Relaxed crystal structures

MnI2 (Pna21), relaxed in r2SCAN+U+rVV10:
{"group": "Pna2_1", "cell": {"a": 7.47, "b": 8.794, "c": 7.138}, "sites": [["Mn", "4a", 0.0799, 0.1252, 0.375], ["I", "4a", 0.0848, 0.133, -0.0065], ["I", "4a", 0.0789, 0.6186, 1.0083]]}

MnCr2I6 (Pnnm), relaxed in r2SCAN+U+rVV10:
{"group": "Pnnm", "cell": {"a": 6.743, "b": 7.465, "c": 12.083}, "sites": [["Mn", "2a", 0, 0, 0], ["Cr", "4e", 0, 0, 0.3333], ["I", "4g", 0.2686, 0.3537, 0], ["I", "8h", 0.2661, 0.3526, 0.3296]]}

CrI2 (Pnnm), relaxed in r2SCAN+U+rVV10:
{"group": "Pnnm", "cell": {"a": 6.751, "b": 7.546, "c": 3.978}, "sites": [["Cr", "2a", 0, 0, 0], ["I", "4g", 0.2705, 0.355, 0]]}

Mn2CrI6 (P21/c), relaxed in r2SCAN+U+rVV10:
{"group": "P2_1/n", "cell": {"a": 4.198, "b": 6.767, "c": 21.309, "beta": 91.76}, "sites": [["Cr", "2a", 0, 0, 0], ["Mn", "4e", 0.4904, -0.0184, 0.1669], ["I", "4e", 0.9875, 0.2259, 0.1105], ["I", "4e", 0.5508, 0.2519, 0.9456], ["I", "4e", 0.0065, 0.2589, 0.7787]]}
